Relaxed structures: Mg3Ag2P2S

Hydrostatic pressure was applied to Mg3Ag2P2S. The atoms and the lattice relaxed at each pressure.

Mg3Ag2P2S (P4/mmm), unstable to distortion according to a learned potential, relaxed in PBEsol (VASP):
{"group": "P4/mmm", "cell": {"a": 3.872, "c": 9.399}, "sites": [["Ag", "2f", 0, 0.5, 0], ["Mg", "1b", 0, 0, 0.5], ["Mg", "2h", 0.5, 0.5, 0.2399], ["P", "2g", 0, 0, 0.2063], ["S", "1d", 0.5, 0.5, 0.5]]}

Mg3Ag2P2S (P4/mmm), at 4 GPa, relaxed in r2SCAN (VASP):
{"group": "P4/mmm", "cell": {"a": 3.823, "c": 9.388}, "sites": [["Ag", "2f", 0, 0.5, 0], ["Mg", "1b", 0, 0, 0.5], ["Mg", "2h", 0.5, 0.5, 0.2429], ["P", "2g", 0, 0, 0.2115], ["S", "1d", 0.5, 0.5, 0.5]]}

Mg3Ag2P2S (P4/mmm), at 4 GPa, relaxed in PBEsol (VASP):
{"group": "P4/mmm", "cell": {"a": 3.809, "c": 9.288}, "sites": [["Ag", "2f", 0, 0.5, 0], ["Mg", "1b", 0, 0, 0.5], ["Mg", "2h", 0.5, 0.5, 0.2402], ["P", "2g", 0, 0, 0.2086], ["S", "1d", 0.5, 0.5, 0.5]]}

Mg3Ag2P2S (P4/mmm), at 8 GPa, relaxed in r2SCAN (VASP):
{"group": "P4/mmm", "cell": {"a": 3.773, "c": 9.282}, "sites": [["Ag", "2f", 0, 0.5, 0], ["Mg", "1b", 0, 0, 0.5], ["Mg", "2h", 0.5, 0.5, 0.2427], ["P", "2g", 0, 0, 0.2128], ["S", "1d", 0.5, 0.5, 0.5]]}

Mg3Ag2P2S (P4/mmm), at 8 GPa, relaxed in PBEsol (VASP):
{"group": "P4/mmm", "cell": {"a": 3.759, "c": 9.192}, "sites": [["Ag", "2f", 0, 0.5, 0], ["Mg", "1b", 0, 0, 0.5], ["Mg", "2h", 0.5, 0.5, 0.2405], ["P", "2g", 0, 0, 0.2103], ["S", "1d", 0.5, 0.5, 0.5]]}

Mg3Ag2P2S (P4/mmm), at 12 GPa, relaxed in r2SCAN (VASP):
{"group": "P4/mmm", "cell": {"a": 3.73, "c": 9.191}, "sites": [["Ag", "2f", 0, 0.5, 0], ["Mg", "1b", 0, 0, 0.5], ["Mg", "2h", 0.5, 0.5, 0.2427], ["P", "2g", 0, 0, 0.214], ["S", "1d", 0.5, 0.5, 0.5]]}

Mg3Ag2P2S (P4/mmm), at 12 GPa, relaxed in PBEsol (VASP):
{"group": "P4/mmm", "cell": {"a": 3.716, "c": 9.107}, "sites": [["Ag", "2f", 0, 0.5, 0], ["Mg", "1b", 0, 0, 0.5], ["Mg", "2h", 0.5, 0.5, 0.2407], ["P", "2g", 0, 0, 0.2118], ["S", "1d", 0.5, 0.5, 0.5]]}

Mg3Ag2P2S (P4/mmm), at 16 GPa, relaxed in r2SCAN (VASP):
{"group": "P4/mmm", "cell": {"a": 3.694, "c": 9.109}, "sites": [["Ag", "2f", 0, 0.5, 0], ["Mg", "1b", 0, 0, 0.5], ["Mg", "2h", 0.5, 0.5, 0.2426], ["P", "2g", 0, 0, 0.2149], ["S", "1d", 0.5, 0.5, 0.5]]}

Mg3Ag2P2S (P4/mmm), at 16 GPa, relaxed in PBEsol (VASP):
{"group": "P4/mmm", "cell": {"a": 3.678, "c": 9.032}, "sites": [["Ag", "2f", 0, 0.5, 0], ["Mg", "1b", 0, 0, 0.5], ["Mg", "2h", 0.5, 0.5, 0.2408], ["P", "2g", 0, 0, 0.2131], ["S", "1d", 0.5, 0.5, 0.5]]}
